Relaxed structures: F-43m AlP(110) on C2221 Y3TaO7(100)

4 cells of AlP(110) on 1 of Y3TaO7(100), with [1-10] along [001]; the film is strained by −3.9% and −4.2% in the plane and +2.8% along its normal. The learned potential PET-MAD placed the film on the substrate, for up to three pairs of terminations. DFT then relaxed up to 6 Å on each side of the interface, with the rest of the substrate held and the rest of the film rigid, and the same atoms of each slab alone.

The interface (40 Al, 70 O, 40 P, 10 Ta and 30 Y atoms), relaxed in r2SCAN+rVV10:
190
Lattice="7.4245 0 0 0 10.4666 0 0 0 51.84" pbc="T T F"
O 3.774 9.032 6.53
Y 2.032 7.79 6.773
Y 5.387 7.5 6.887
O 3.511 6.337 7.025
O 0.135 6.504 6.957
O 4.539 3.683 7.536
O 1.843 4.64 8.429
O 5.846 8.801 8.404
O 1.893 1.14 8.542
Ta 3.817 4.973 8.474
O 1.731 8.833 8.545
Y 3.717 10.335 8.45
Ta 0.07 5.366 8.629
O 5.585 5.987 8.589
O 5.502 1.006 8.83
Y 7.42 10.43 8.954
O 7.055 3.767 9.514
Y 1.805 2.714 10.06
O 3.789 3.909 10.138
O 0.275 6.437 10.108
O 3.564 6.517 10.108
Y 5.551 7.633 10.32
Y 5.457 2.421 10.461
Y 1.97 7.976 10.591
O 3.978 9.224 10.738
O 0.203 1.313 10.798
O 7.219 9.139 10.811
O 3.346 1.372 11.007
Y 3.68 5.197 12.064
Ta 0 0 12.295
Ta 3.712 0 12.28
O 5.568 0.704 12.288
O 5.568 3.781 12.288
O 1.856 3.882 12.288
O 5.568 6.585 12.288
O 1.856 6.686 12.288
O 1.856 9.762 12.288
Y 0 5.233 12.482
O 0.308 1.335 13.66
O 7.117 9.132 13.66
O 3.524 1.288 13.811
O 3.9 9.179 13.811
Y 5.622 2.433 14.023
Y 1.802 8.034 14.023
Y 1.91 2.801 14.278
Y 5.515 7.666 14.278
O 7.236 3.945 14.49
O 0.188 6.521 14.49
O 4.02 3.898 14.641
O 3.405 6.568 14.641
Y 3.712 0 15.818
O 5.568 1.351 16.013
O 1.856 1.453 16.013
O 1.856 4.529 16.013
Ta 0 5.233 16.021
Ta 3.712 5.233 16.006
O 5.568 5.938 16.013
O 5.568 9.014 16.013
O 1.856 9.116 16.013
Y 0 0 16.208
O 7.117 3.898 17.386
O 0.308 6.568 17.386
O 3.9 3.945 17.537
O 3.524 6.521 17.537
Y 1.802 2.801 17.748
Y 5.622 7.666 17.748
Y 5.515 2.433 18.004
Y 1.91 8.034 18.004
O 0.188 1.288 18.215
O 7.236 9.179 18.215
O 3.405 1.335 18.367
O 4.02 9.132 18.367
Y 3.712 5.233 19.544
Ta 0.015 0.032 19.742
O 5.571 0.649 19.747
O 5.613 6.588 19.721
O 1.82 6.669 19.709
O 1.846 9.719 19.744
Ta 3.698 10.458 19.718
O 5.533 3.777 19.8
O 1.902 3.853 19.834
Y 0.031 5.186 19.989
O 0.361 1.397 21.002
O 3.504 1.286 21.23
O 3.924 9.13 21.22
O 7.184 9.21 21.281
Y 1.769 7.972 21.45
Y 5.624 2.373 21.532
Y 5.615 7.65 21.693
O 3.515 6.403 21.772
O 0.175 6.416 21.911
Y 1.927 2.725 21.972
O 7.252 3.826 22.107
O 4.081 3.7 22.514
Y 3.72 10.444 23.128
O 5.654 1.046 23.215
Ta 3.669 5.383 23.296
O 1.797 1.164 23.446
O 1.905 4.629 23.527
O 5.579 5.815 23.477
O 1.948 8.92 23.466
Y 0.004 10.356 23.517
Ta 0.002 5.036 23.609
O 5.378 8.83 23.569
O 0.298 6.689 24.577
O 3.529 6.685 24.725
Y 5.728 7.48 25.126
O 7.111 4.056 25.203
Y 1.805 7.918 25.369
O 7.29 9.049 25.685
P 1.731 0.706 27.004
P 5.338 0.769 26.991
Al 7.191 4.383 26.961
Al 7.216 9.911 27.232
P 1.597 5.79 27.274
P 5.368 5.775 27.325
Al 3.467 4.664 27.772
Al 3.562 10.096 27.781
P 7.241 3.138 29.057
Al 1.621 1.693 29.155
Al 5.42 1.724 29.154
P 7.222 8.474 29.168
Al 1.579 6.992 29.263
Al 5.433 7.013 29.287
P 3.506 8.33 29.279
P 3.51 3.036 29.361
P 1.642 0.524 31.218
P 5.375 0.529 31.21
Al 7.231 4.307 31.157
P 1.633 5.741 31.245
P 5.396 5.733 31.248
Al 7.22 9.602 31.233
Al 3.511 4.387 31.271
Al 3.508 9.623 31.261
Al 1.654 1.752 33.227
Al 5.367 1.752 33.227
P 3.512 3.12 33.227
P 7.224 3.12 33.227
Al 1.654 6.985 33.227
Al 5.367 6.985 33.227
P 3.512 8.354 33.227
P 7.224 8.354 33.227
P 1.656 0.504 35.212
P 5.368 0.504 35.212
Al 3.51 4.369 35.213
Al 7.223 4.369 35.213
P 1.656 5.737 35.212
P 5.368 5.737 35.212
Al 3.51 9.602 35.213
Al 7.223 9.602 35.213
Al 1.654 1.752 37.198
Al 5.367 1.752 37.198
P 3.512 3.12 37.198
P 7.224 3.12 37.198
Al 1.654 6.985 37.198
Al 5.367 6.985 37.198
P 3.512 8.354 37.198
P 7.224 8.354 37.198
P 1.656 0.504 39.183
P 5.368 0.504 39.183
Al 3.51 4.369 39.184
Al 7.223 4.369 39.184
P 1.656 5.737 39.183
P 5.368 5.737 39.183
Al 3.51 9.602 39.184
Al 7.223 9.602 39.184
Al 1.657 1.778 41.133
Al 5.369 1.778 41.133
Al 1.657 7.011 41.133
Al 5.369 7.011 41.133
P 3.513 3.151 41.191
P 7.225 3.151 41.191
P 3.513 8.384 41.191
P 7.225 8.384 41.191
P 1.659 0.504 43.106
P 5.371 0.504 43.106
P 1.659 5.737 43.106
P 5.371 5.737 43.106
Al 3.516 4.363 43.244
Al 7.228 4.363 43.244
Al 3.516 9.596 43.244
Al 7.228 9.596 43.244
Al 1.655 2.165 44.708
Al 5.367 2.165 44.708
Al 1.655 7.398 44.708
Al 5.367 7.398 44.708
P 3.512 3.299 45.357
P 7.224 3.299 45.357
P 3.512 8.533 45.357
P 7.224 8.533 45.357

The strained slab of F-43m AlP(110) alone (40 Al and 40 P atoms), relaxed in r2SCAN+rVV10:
80
Lattice="7.4245 0 0 0 10.4666 0 0 0 32" pbc="T T F"
P 1.656 0.691 6.816
P 5.368 0.691 6.816
P 1.657 5.924 6.816
P 5.369 5.924 6.816
Al 3.512 4.769 7.455
Al 7.225 4.77 7.455
Al 3.512 10.003 7.455
Al 7.224 10.003 7.455
Al 1.657 1.737 8.935
Al 5.369 1.737 8.935
Al 1.657 6.97 8.935
Al 5.369 6.97 8.935
P 3.513 3.122 9.073
P 7.226 3.122 9.073
P 3.513 8.355 9.073
P 7.226 8.355 9.073
P 1.657 0.54 10.998
P 5.369 0.54 10.998
P 1.657 5.774 10.998
P 5.37 5.774 10.998
Al 3.513 4.389 11.056
Al 7.226 4.389 11.056
Al 3.513 9.622 11.056
Al 7.226 9.622 11.056
Al 1.656 1.754 13.02
Al 5.368 1.754 13.02
P 3.514 3.123 13.02
P 7.226 3.123 13.02
Al 1.656 6.988 13.02
Al 5.368 6.988 13.02
P 3.514 8.356 13.02
P 7.226 8.356 13.02
P 1.657 0.506 15.005
P 5.37 0.506 15.005
Al 3.512 4.371 15.005
Al 7.224 4.371 15.005
P 1.657 5.74 15.005
P 5.37 5.74 15.005
Al 3.512 9.604 15.005
Al 7.224 9.604 15.005
Al 1.656 1.754 16.991
Al 5.368 1.754 16.991
P 3.514 3.123 16.991
P 7.226 3.123 16.991
Al 1.656 6.988 16.991
Al 5.368 6.988 16.991
P 3.514 8.356 16.991
P 7.226 8.356 16.991
P 1.657 0.506 18.976
P 5.37 0.506 18.976
Al 3.512 4.371 18.976
Al 7.224 4.371 18.976
P 1.657 5.74 18.976
P 5.37 5.74 18.976
Al 3.512 9.604 18.976
Al 7.224 9.604 18.976
Al 1.658 1.78 20.926
Al 5.37 1.78 20.926
Al 1.658 7.014 20.926
Al 5.37 7.014 20.926
P 3.514 3.154 20.983
P 7.226 3.154 20.983
P 3.514 8.387 20.983
P 7.226 8.387 20.983
P 1.66 0.506 22.899
P 5.373 0.506 22.899
P 1.66 5.74 22.899
P 5.373 5.74 22.899
Al 3.517 4.365 23.037
Al 7.229 4.365 23.037
Al 3.517 9.599 23.037
Al 7.229 9.599 23.037
Al 1.656 2.167 24.501
Al 5.369 2.167 24.501
Al 1.656 7.4 24.501
Al 5.369 7.4 24.501
P 3.513 3.302 25.149
P 7.225 3.302 25.149
P 3.513 8.535 25.149
P 7.225 8.535 25.149

The interface (40 Al, 70 O, 40 P, 10 Ta and 30 Y atoms), relaxed in r2SCAN+rVV10:
190
Lattice="7.4245 0 0 0 10.4666 0 0 0 51.84" pbc="T T F"
O 0.417 5.603 6.752
Y 1.812 3.133 6.961
O 3.75 4.046 7.038
Y 1.044 7.568 7.349
O 2.958 6.765 7.505
O 7.15 3.183 7.752
O 2.068 1.515 8.255
Ta 7.237 4.912 8.445
Ta 3.646 5.288 8.444
O 5.77 9.064 8.361
O 5.526 5.796 8.522
O 1.766 9.24 8.582
O 1.81 4.463 8.698
O 5.46 1.238 8.847
Y 3.766 0.016 8.857
Y 7.321 0.11 8.908
O 0.405 6.81 9.278
Y 5.637 7.655 10.025
O 3.897 3.983 10.059
O 3.588 6.558 10.138
Y 1.845 2.888 10.328
O 7.236 4.234 10.308
Y 5.592 2.62 10.484
Y 1.927 7.981 10.527
O 0.251 1.337 10.771
O 4.019 9.201 10.783
O 7.19 9.177 10.788
O 3.355 1.291 10.877
Y 3.761 5.263 12.049
Ta 0 0 12.292
Ta 3.712 0 12.277
O 5.568 0.704 12.285
O 5.568 3.781 12.285
O 1.856 3.882 12.285
O 5.568 6.585 12.285
O 1.856 6.686 12.285
O 1.856 9.762 12.285
Y 0 5.233 12.48
O 0.308 1.335 13.657
O 7.117 9.132 13.657
O 3.524 1.288 13.808
O 3.9 9.179 13.808
Y 5.622 2.433 14.02
Y 1.802 8.034 14.02
Y 1.91 2.801 14.276
Y 5.515 7.666 14.276
O 7.236 3.945 14.487
O 0.188 6.521 14.487
O 4.02 3.898 14.638
O 3.405 6.568 14.638
Y 3.712 0 15.816
O 5.568 1.351 16.01
O 1.856 1.453 16.01
O 1.856 4.529 16.01
Ta 0 5.233 16.018
Ta 3.712 5.233 16.003
O 5.568 5.938 16.01
O 5.568 9.014 16.01
O 1.856 9.116 16.01
Y 0 0 16.205
O 7.117 3.898 17.383
O 0.308 6.568 17.383
O 3.9 3.945 17.534
O 3.524 6.521 17.534
Y 1.802 2.801 17.745
Y 5.622 7.666 17.745
Y 5.515 2.433 18.001
Y 1.91 8.034 18.001
O 0.188 1.288 18.212
O 7.236 9.179 18.212
O 3.405 1.335 18.364
O 4.02 9.132 18.364
Y 3.712 5.233 19.541
Ta 0.005 0.021 19.712
Ta 3.717 0.011 19.716
O 5.571 0.726 19.737
O 1.829 3.835 19.738
O 5.609 3.766 19.71
O 1.86 6.641 19.693
O 5.585 6.591 19.724
O 1.855 9.766 19.749
Y 0.023 5.213 19.886
O 0.287 1.33 21.148
O 7.101 9.203 21.148
O 3.487 1.337 21.236
O 3.981 9.218 21.235
Y 5.543 2.529 21.482
Y 1.86 7.94 21.468
Y 5.545 7.652 21.725
O 3.904 4.082 21.821
Y 1.889 2.85 21.887
O 7.249 4.008 21.884
O 0.172 6.549 21.944
O 3.526 6.642 22.053
Y 0.114 10.463 23.087
Y 3.569 10.462 23.116
O 1.824 9.143 23.229
O 5.58 1.231 23.404
Ta 3.743 5.23 23.415
O 5.588 6.028 23.446
O 1.832 1.344 23.464
O 1.867 4.883 23.459
Ta 7.42 5.217 23.458
O 5.603 8.912 23.64
O 4.123 3.647 24.367
O 7.039 3.674 24.429
Y 5.567 2.474 25.201
O 0.039 6.354 25.233
O 3.714 6.352 25.233
Y 5.584 7.537 25.188
Al 0.183 5.528 26.815
Al 3.567 5.532 26.809
P 1.879 9.659 26.753
P 1.877 4.009 26.869
P 5.589 9.95 26.881
P 5.586 4.459 27.193
Al 0.165 0.39 27.615
Al 3.591 0.385 27.626
P 0.034 7.082 28.774
P 3.721 7.081 28.774
Al 1.878 8.475 28.878
Al 5.589 8.472 28.911
Al 1.877 3.382 29.06
P 0.039 1.965 29.24
P 3.715 1.966 29.243
Al 5.59 3.335 29.151
Al 0.02 5.993 30.935
Al 3.735 5.993 30.935
P 1.877 4.612 31.048
P 1.877 9.665 30.963
P 5.59 9.671 30.968
Al 0.028 0.583 31.105
Al 3.727 0.582 31.106
P 5.59 4.609 31.091
P 0.022 1.917 33.017
P 3.734 1.917 33.017
Al 1.876 3.285 33.017
Al 5.589 3.285 33.017
P 0.022 7.15 33.017
P 3.734 7.15 33.017
Al 1.876 8.518 33.017
Al 5.589 8.518 33.017
Al 0.02 0.668 35.002
Al 3.732 0.668 35.002
P 1.878 4.533 35.002
P 5.59 4.533 35.002
Al 0.02 5.902 35.002
Al 3.732 5.902 35.002
P 1.878 9.767 35.002
P 5.59 9.767 35.002
P 0.022 1.917 36.988
P 3.734 1.917 36.988
Al 1.876 3.285 36.988
Al 5.589 3.285 36.988
P 0.022 7.15 36.988
P 3.734 7.15 36.988
Al 1.876 8.518 36.988
Al 5.589 8.518 36.988
Al 0.02 0.668 38.973
Al 3.732 0.668 38.973
P 1.878 4.533 38.973
P 5.59 4.533 38.973
Al 0.02 5.902 38.973
Al 3.732 5.902 38.973
P 1.878 9.767 38.973
P 5.59 9.767 38.973
Al 1.879 3.259 40.923
Al 5.591 3.259 40.923
Al 1.879 8.492 40.923
Al 5.591 8.492 40.923
P 0.022 1.886 40.98
P 3.735 1.886 40.98
P 0.022 7.119 40.98
P 3.735 7.119 40.98
P 1.881 4.533 42.896
P 5.593 4.533 42.896
P 1.881 9.767 42.896
P 5.593 9.767 42.896
Al 0.025 0.674 43.034
Al 3.738 0.674 43.034
Al 0.025 5.908 43.034
Al 3.738 5.908 43.034
Al 1.877 2.873 44.498
Al 5.589 2.873 44.498
Al 1.877 8.106 44.498
Al 5.589 8.106 44.498
P 0.022 1.738 45.146
P 3.734 1.738 45.146
P 0.022 6.971 45.146
P 3.734 6.971 45.146
